Relaxed structures from a DFT study of one Co atom on free-standing monolayer h-BN with a Stone-Wales defect

They can include metastable forms and reference structures, such as a clean host or a free molecule. Learned potentials proposed many of the starting structures, and made any amorphous part.

A slab (B36CoN36, net moment 1 μB), relaxed in r2SCAN+rVV10:
73
Lattice="14.9964 0 0 -7.4982 12.9873 0 0 0 14" pbc="T T F"
Co -6.358 12.909 5.712
N 6.778 10.317 6.637
B 5.526 11.059 6.731
B 7.968 11.122 6.755
N 5.631 12.491 6.848
B 6.819 8.925 6.917
N 4.277 10.4 6.887
B 7.075 12.654 6.954
N 5.566 8.246 7.078
N 8.092 8.262 7.1
B 4.31 8.978 7.079
B 3.072 11.178 7.082
B 11.949 0.31 7.155
B 9.308 9.033 7.206
N -5.752 10.497 7.158
N 1.809 10.49 7.248
N 3.139 12.624 7.159
B 9.382 0.362 7.331
B 8.122 6.833 7.294
N 3.069 8.314 7.342
N 9.422 1.8 7.439
N 6.87 6.126 7.391
N 9.381 6.12 7.415
B 5.607 6.845 7.358
N -4.431 8.326 7.395
B 1.819 9.054 7.378
N -0.713 10.525 7.449
B 0.559 11.221 7.357
B -4.545 11.27 7.42
N 0.589 12.661 7.379
B 6.825 0.395 7.506
N 11.995 1.751 7.453
B 8.157 2.525 7.522
B 10.709 2.491 7.482
N 10.676 3.944 7.549
N 8.152 3.966 7.525
B 9.411 4.673 7.494
B 10.611 6.868 7.465
B -3.209 9.087 7.474
B -0.695 9.082 7.528
N -3.257 10.55 7.473
B -1.981 11.249 7.488
N -1.976 12.694 7.538
N 6.878 1.831 7.584
B 6.894 4.696 7.551
N -3.13 6.145 7.611
N 4.366 6.178 7.614
B 3.109 6.908 7.612
N -1.947 8.365 7.571
N 0.567 8.362 7.565
N -4.592 12.748 7.62
B 4.26 0.44 7.678
N 0.225 0.623 7.749
B 13.244 2.476 7.733
B 5.637 2.563 7.733
N 5.64 4.005 7.73
B 11.914 4.682 7.655
B -1.912 6.916 7.669
N -1.818 3.957 7.821
B 4.403 4.763 7.825
N -0.658 6.214 7.836
B 0.593 6.935 7.769
B 1.721 0.679 7.879
N 4.368 1.872 7.86
N 1.866 6.24 7.868
N -0.4 1.912 7.986
B -0.625 4.776 7.982
B 3.193 2.669 8.118
N 3.167 4.101 8.102
B 1.906 4.832 8.108
B 0.718 2.75 8.248
N 0.648 4.156 8.25
N 1.952 2.018 8.288

A slab (B36CoN36, net moment 1 μB), relaxed in r2SCAN+rVV10:
73
Lattice="14.9964 0 0 -7.4982 12.9873 0 0 0 14" pbc="T T F"
N 1.97 1.974 5.711
B 0.736 2.705 5.752
N 0.666 4.111 5.752
B 3.21 2.624 5.884
N 3.185 4.056 5.901
B 1.924 4.787 5.895
N -0.382 1.868 6.015
B -0.607 4.731 6.02
B 1.739 0.634 6.12
N 4.386 1.827 6.141
N 1.884 6.195 6.137
N -1.8 3.912 6.181
B 4.42 4.718 6.18
N -0.64 6.169 6.168
B 0.611 6.89 6.235
B 4.278 0.394 6.322
N 0.243 0.578 6.25
B 13.262 2.431 6.268
B 5.655 2.518 6.269
N 5.658 3.96 6.274
B 11.932 4.637 6.347
B -1.895 6.871 6.333
N 6.896 1.786 6.417
N -3.112 6.1 6.391
N 4.384 6.133 6.392
B 3.126 6.863 6.393
N -1.929 8.32 6.433
N 0.584 8.317 6.44
N -4.574 12.703 6.38
B 6.843 0.35 6.495
N 12.013 1.706 6.548
B 10.727 2.446 6.519
B 8.175 2.48 6.48
N 8.169 3.921 6.477
N 10.694 3.899 6.453
B 9.429 4.628 6.508
B 6.911 4.65 6.452
B 10.628 6.823 6.537
B -3.191 9.042 6.529
B -0.677 9.037 6.475
N -3.239 10.505 6.529
B -1.963 11.204 6.514
N -1.958 12.649 6.463
N 9.44 1.755 6.562
N 6.888 6.081 6.613
N 9.398 6.075 6.587
B 5.625 6.8 6.647
N -4.413 8.281 6.608
B 1.837 9.009 6.626
N -0.695 10.48 6.554
B -4.527 11.225 6.582
B 0.577 11.176 6.646
N 0.607 12.616 6.622
B 9.4 0.317 6.67
B 8.14 6.788 6.709
N 3.087 8.269 6.663
B 11.967 0.265 6.846
B 9.326 8.988 6.796
N 1.827 10.445 6.755
N -5.734 10.452 6.844
N 3.158 12.579 6.842
N 5.584 8.201 6.926
N 8.11 8.217 6.903
B 4.328 8.933 6.925
B 3.09 11.133 6.92
B 7.093 12.609 7.046
B 6.836 8.88 7.086
N 4.295 10.355 7.115
B 7.987 11.077 7.247
N 5.649 12.446 7.153
B 5.544 11.014 7.271
N 6.796 10.272 7.365
Co -6.342 12.866 8.289

A slab (B36CoN36, net moment 3 μB), relaxed in r2SCAN+rVV10:
73
Lattice="14.9964 0 0 -7.4982 12.9873 0 0 0 14" pbc="T T F"
N -0.443 0.993 5.875
Co -6.702 12.553 5.926
B 6.643 12.906 6.636
N -0.559 2.147 6.721
B 1.955 0.408 7.141
B 8.112 11.045 7.132
B 13.158 2.592 7.229
N 11.926 1.787 7.349
B 0.669 2.639 7.276
N 1.887 1.836 7.372
N 5.585 12.51 7.443
N -4.355 12.62 7.435
B 11.884 0.339 7.505
N -5.613 10.414 7.492
B -4.372 11.16 7.534
B 4.393 0.351 7.626
B 10.67 2.505 7.57
N 6.884 10.398 7.614
N 4.385 1.793 7.697
N 9.411 1.787 7.679
B 3.137 2.527 7.667
N 10.655 3.947 7.683
N -1.848 3.98 7.65
N 0.652 3.998 7.747
B 9.389 8.99 7.738
N -3.122 10.456 7.742
B 5.623 11.093 7.705
N -1.86 12.616 7.74
B 6.893 0.347 7.782
B 9.396 0.347 7.754
N 6.897 1.789 7.774
B 5.642 2.509 7.793
B 8.155 2.506 7.754
N 8.15 3.946 7.801
B -0.605 4.705 7.787
B 9.403 4.663 7.788
B 11.898 4.682 7.755
N -4.356 8.279 7.844
N 8.145 8.262 7.834
B -3.114 9.012 7.845
B -1.866 11.174 7.798
N 0.646 12.616 7.829
N 3.151 12.615 7.757
N 5.644 3.947 7.886
N 3.141 3.957 7.867
B 1.896 4.692 7.92
B 6.898 4.664 7.889
N -3.104 6.12 7.886
N 9.398 6.105 7.86
B 8.147 6.823 7.894
B 10.643 6.836 7.872
B -1.86 6.851 7.941
N -1.863 8.296 7.947
B 6.894 8.978 7.852
N -0.614 10.458 7.918
B 0.641 11.175 7.921
B 3.147 11.171 7.923
B 4.394 4.67 7.951
N -0.609 6.136 7.965
N 6.896 6.104 7.954
B 5.647 6.826 8.031
B 0.641 6.85 8.049
N 5.645 8.268 8.034
B -0.612 9.015 7.983
N 4.385 10.423 7.974
N 1.894 10.457 8.006
N 1.892 6.125 8.074
N 4.393 6.109 8.063
B 3.143 6.836 8.102
N 0.639 8.295 8.071
N 3.139 8.278 8.125
B 1.892 9.011 8.08
B 4.391 8.985 8.061

A slab (B36CoN36, net moment 1 μB), relaxed in r2SCAN+rVV10:
73
Lattice="14.9964 0 0 -7.4982 12.9873 0 0 0 14" pbc="T T F"
B 1.898 0.378 6.111
B 4.39 0.373 6.132
B 6.887 0.373 6.138
B 9.384 0.373 6.132
B 11.876 0.378 6.111
B 14.385 0.389 6.094
N -0.611 1.826 6.087
N 1.889 1.817 6.117
N 4.388 1.816 6.137
N 6.887 1.816 6.144
N 9.386 1.816 6.138
N 11.885 1.817 6.118
B 0.64 2.542 6.109
B 3.14 2.538 6.132
B 5.638 2.537 6.144
B 8.136 2.537 6.144
B 10.634 2.538 6.132
B 13.134 2.542 6.11
N -1.862 3.982 6.119
N 0.639 3.982 6.119
N 3.138 3.98 6.134
N 5.637 3.98 6.144
N 8.136 3.98 6.144
N 10.635 3.98 6.134
B -0.611 4.703 6.122
B 1.889 4.703 6.129
B 4.388 4.701 6.139
B 6.887 4.701 6.144
B 9.386 4.701 6.14
B 11.885 4.703 6.129
N -3.111 6.145 6.129
N -0.611 6.145 6.126
N 1.888 6.145 6.129
N 4.387 6.144 6.135
N 6.887 6.144 6.139
N 9.386 6.144 6.135
B -1.861 6.866 6.127
B 0.638 6.866 6.127
B 3.137 6.865 6.129
B 5.637 6.864 6.134
B 8.137 6.864 6.134
B 10.637 6.865 6.13
N -4.359 8.307 6.12
N -1.861 8.309 6.125
N 0.638 8.309 6.125
N 3.136 8.307 6.119
N 5.636 8.308 6.12
N 8.137 8.308 6.12
B -3.109 9.03 6.122
B -0.611 9.03 6.127
B 1.887 9.03 6.121
B 4.384 9.027 6.11
B 6.887 9.019 6.113
B 9.39 9.027 6.111
N -5.601 10.468 6.088
N -3.108 10.473 6.119
N -0.611 10.473 6.128
N 1.885 10.473 6.119
N 4.378 10.468 6.088
N 6.887 10.472 6.077
B -4.355 11.194 6.109
B -1.86 11.195 6.128
B 0.637 11.195 6.128
B 3.133 11.194 6.11
B 5.622 11.187 6.095
B 8.151 11.187 6.096
N -6.858 12.639 6.075
N -4.359 12.638 6.117
N -1.86 12.638 6.133
N 0.638 12.638 6.133
N 3.136 12.638 6.118
N 5.635 12.639 6.076
Co 6.886 11.915 7.925

A slab (B36CoN36, net moment 1 μB), relaxed in r2SCAN+rVV10:
73
Lattice="14.9964 0 0 -7.4982 12.9873 0 0 0 14" pbc="T T F"
Co -0.459 0.881 5.492
N -6.909 12.909 6.55
N -0.637 2.156 6.695
B 1.869 0.456 7.047
N 1.893 1.907 7.135
B 0.637 2.678 7.118
B 13.138 2.619 7.284
N 4.366 1.817 7.544
N 11.958 1.78 7.5
B 3.128 2.571 7.469
N -4.457 12.653 7.46
B 4.332 0.371 7.555
N 0.634 4.042 7.583
B 7.274 12.491 7.624
B 12.024 0.317 7.673
B 6.877 0.357 7.712
N 6.887 1.798 7.713
N 9.42 1.786 7.72
B 5.627 2.518 7.699
B 10.684 2.498 7.674
N -1.872 4.02 7.658
N 3.126 3.992 7.706
B -0.626 4.743 7.71
N -1.902 12.641 7.683
B 9.432 0.344 7.751
B 8.153 2.505 7.768
N 5.628 3.955 7.842
N 10.648 3.95 7.785
B 1.879 4.725 7.767
B 11.876 4.71 7.821
B -4.466 11.224 7.806
B -1.916 11.203 7.793
N 5.77 12.493 7.811
N 0.648 12.629 7.767
N 3.213 12.615 7.801
N 8.14 3.946 7.874
B 4.375 4.681 7.883
B 9.392 4.665 7.911
N -0.638 6.172 7.902
N -3.19 10.502 7.862
N -0.652 10.487 7.874
B 0.618 11.191 7.866
B 6.883 4.662 7.956
N -3.135 6.152 7.957
N 1.863 6.15 7.971
B -1.893 6.887 7.955
B 0.613 6.881 7.971
B 10.61 6.863 8.044
N -1.906 8.334 7.978
N 0.605 8.323 8.014
B -0.65 9.046 7.957
B -3.166 9.055 7.984
N 1.871 10.473 7.98
B 3.138 11.178 7.99
N 4.36 6.107 8.076
N 6.873 6.094 8.138
N 9.378 6.109 8.056
B 3.113 6.846 8.083
N -4.404 8.314 8.087
B 1.862 9.029 8.06
N -5.691 10.49 8.14
B 5.611 6.804 8.196
B 8.126 6.816 8.184
N 3.102 8.285 8.162
B 9.341 9.028 8.206
N 4.35 10.423 8.202
B 5.606 11.101 8.219
N 5.592 8.231 8.343
N 8.116 8.255 8.328
B 4.353 8.98 8.261
B 8.002 11.116 8.285
B 6.844 8.924 8.427
N 6.818 10.345 8.508

A slab (B36CoN36, net moment 1 μB), relaxed in r2SCAN+rVV10:
73
Lattice="14.9964 0 0 -7.4982 12.9873 0 0 0 14" pbc="T T F"
Co 13.155 1.082 6.075
N 4.402 6.131 7.85
B 1.908 0.358 7.889
B 4.404 0.359 7.868
B 6.9 0.36 7.867
B 9.396 0.358 7.887
B 11.886 0.351 7.905
B 14.415 0.351 7.905
N -0.595 1.804 7.925
N 1.904 1.802 7.881
N 4.403 1.803 7.862
N 6.901 1.803 7.862
N 9.399 1.802 7.879
N 11.899 1.803 7.923
B 0.663 2.53 7.887
B 3.155 2.525 7.864
B 5.652 2.525 7.857
B 8.149 2.525 7.864
B 10.641 2.53 7.886
B 13.15 2.541 7.905
N -1.846 3.978 7.911
N 0.654 3.968 7.879
N 3.153 3.967 7.857
N 5.652 3.967 7.851
N 8.151 3.967 7.858
N 10.65 3.968 7.879
B -0.595 4.694 7.887
B 1.905 4.69 7.862
B 4.403 4.689 7.851
B 6.901 4.689 7.852
B 9.399 4.69 7.864
B 11.899 4.694 7.888
N -3.097 6.134 7.877
N -0.596 6.134 7.876
N 1.903 6.132 7.859
N 6.901 6.131 7.851
N 9.401 6.132 7.862
B -1.846 6.855 7.873
B 0.654 6.854 7.864
B 3.153 6.853 7.854
B 5.652 6.852 7.851
B 8.151 6.853 7.857
B 10.65 6.854 7.867
N -4.346 8.296 7.867
N -1.846 8.297 7.869
N 0.653 8.296 7.863
N 3.152 8.295 7.859
N 5.652 8.296 7.857
N 8.151 8.295 7.863
B -3.096 9.018 7.868
B -0.597 9.018 7.866
B 1.902 9.016 7.864
B 4.402 9.015 7.862
B 6.902 9.015 7.864
B 9.402 9.016 7.868
N -5.594 10.459 7.879
N -3.096 10.46 7.871
N -0.597 10.46 7.868
N 1.901 10.459 7.874
N 4.401 10.459 7.878
N 6.902 10.459 7.88
B -4.344 11.181 7.876
B -1.846 11.182 7.868
B 0.652 11.181 7.873
B 3.149 11.178 7.886
B 5.652 11.171 7.886
B 8.155 11.178 7.889
N -6.836 12.62 7.912
N -4.343 12.625 7.879
N -1.846 12.625 7.867
N 0.651 12.625 7.876
N 3.143 12.62 7.91
N 5.652 12.623 7.923
